Relaxed surfaces of ZnMgS2 (P-4m2)

Miller indices refer to the conventional cell with roughly a = 3.9 Å, c = 5.5 Å. A slab's termination, or an adsorbate's site, needn't be the most stable one. Unless it was free, the lattice is the bulk crystal's, which may come from another functional.

A (100) slab (4 Mg, 8 S and 4 Zn atoms), relaxed in r2SCAN with the first 8 atoms held:
16
Lattice="3.9011 0 0 0 5.5441 0 0 0 27.9737" pbc="T T F"
Zn 0 0 11.061
S 1.951 1.316 11.061
Mg 1.951 2.772 13.012
S 0 4.228 13.012
Zn 0 0 14.962
S 1.951 1.316 14.962
Mg 1.951 2.772 16.913
S 0 4.228 16.913
S 1.951 1.324 7.041
Zn 0 0.322 7.604
Mg 1.951 2.727 9.027
S 0 4.177 9.15
S 1.951 1.315 18.875
Zn 0 5.517 18.918
Mg 1.951 3.096 20.484
S 0 4.331 20.909

A (112) slab (7 Mg, 14 S and 7 Zn atoms), relaxed in r2SCAN:
28
Lattice="5.5169 0 0 0 7.8214 0 0 0 26.1503" pbc="T T F"
S 1.295 3.991 7.134
S 1.431 7.785 7.083
Mg 2.524 2.009 7.538
Zn 2.432 5.861 7.661
Mg 0.058 0.015 9.073
Zn 0.074 3.926 9.104
S 4.192 5.828 9.134
S 4.211 2.028 9.229
S 1.416 0.076 11.142
Zn 2.808 1.978 11.133
S 1.436 3.894 11.058
Mg 2.818 5.902 11.152
S 4.204 1.942 13.014
Zn 0.072 0.038 13.075
Mg 0.066 3.949 13.075
S 4.204 5.957 13.136
S 1.416 0.001 15.008
Mg 2.818 1.996 14.999
Zn 2.808 5.92 15.017
S 1.436 4.005 15.092
S 4.211 5.87 16.922
S 4.192 2.07 17.016
Zn 0.074 3.972 17.047
Mg 0.058 0.062 17.077
Zn 2.432 2.038 18.489
Mg 2.524 5.89 18.612
S 1.295 3.908 19.016
S 1.431 0.113 19.068

A (001) slab (6 Mg, 12 S and 6 Zn atoms), relaxed in r2SCAN:
24
Lattice="5.5169 0 0 0 5.5169 0 0 0 30.9524" pbc="T T F"
Zn 0 0 8.221
S 1.492 1.492 8.44
S 4.025 4.025 8.44
Mg 2.758 0 9.926
Mg 0 2.758 9.926
S 4.145 1.372 11.388
S 1.372 4.145 11.388
Zn 0 0 12.713
Zn 2.758 2.758 12.693
S 1.383 1.383 14.02
S 4.134 4.134 14.02
Mg 2.758 0 15.476
Mg 0 2.758 15.476
S 4.141 1.376 16.932
S 1.376 4.141 16.932
Zn 2.758 2.758 18.24
Zn 0 0 18.259
S 1.387 1.387 19.565
S 4.13 4.13 19.565
Mg 2.758 0 21.027
Mg 0 2.758 21.027
S 4.25 1.267 22.513
S 1.267 4.25 22.513
Zn 2.758 2.758 22.731

A (113) slab (14 Mg, 28 S and 14 Zn atoms), relaxed in r2SCAN with the first 22 atoms held:
56
Lattice="10.3358 0 0 -2.9448 10.6337 0 0 0 25.0674" pbc="T T F"
S 6.714 0.428 10.672
S 5.242 5.745 10.672
Zn 7.42 4.917 10.998
Zn 5.948 10.234 10.998
S -0.001 1.431 11.324
S -1.473 6.748 11.324
Mg 2.252 0.624 11.766
Mg 0.78 5.941 11.766
S 3.769 2.475 12.208
S 2.297 7.792 12.208
Zn 5.948 1.647 12.534
Zn 4.475 6.964 12.534
S 7.39 3.478 12.86
S 5.918 8.794 12.86
Mg -0.693 2.671 13.301
Mg -2.165 7.987 13.301
S 0.825 4.522 13.743
S -0.648 9.839 13.743
Zn 3.003 3.694 14.069
Zn 1.531 9.011 14.069
S 5.918 0.208 14.395
S 4.445 5.524 14.395
S -0.904 7.466 7.397
S 0.836 1.574 7.526
Mg -1.713 9.852 7.984
S 2.794 8.05 8.135
S 4.541 3.014 8.166
Zn 2.915 1.557 8.348
Zn 1.017 6.664 8.326
Mg 4.861 7.32 8.917
Mg 6.579 2.223 9.065
S 8.228 3.888 9.063
S 6.583 8.971 9.083
Zn -0.068 2.817 9.327
Zn -2.025 7.418 9.292
S 1.371 4.784 9.695
S 0.052 10.259 9.699
Mg 3.651 3.969 10.208
Mg 2.209 9.246 10.158
Mg 6.715 4.737 14.906
Mg 5.257 10.193 14.86
S 9.766 1.389 15.387
S 7.992 6.763 15.374
Zn 1.685 0.454 15.747
Zn 0.901 5.345 15.788
S 2.919 2.402 16.016
S 1.56 7.573 15.959
Mg 5.196 1.789 16.07
Mg 3.885 7.129 16.065
Zn 8.988 3.138 16.746
Zn 7.16 8.521 16.729
S 6.75 3.373 16.889
S 5.025 8.956 16.95
Mg -0.604 7.284 17.091
S -1.384 9.547 17.551
S -0.108 4.823 17.671
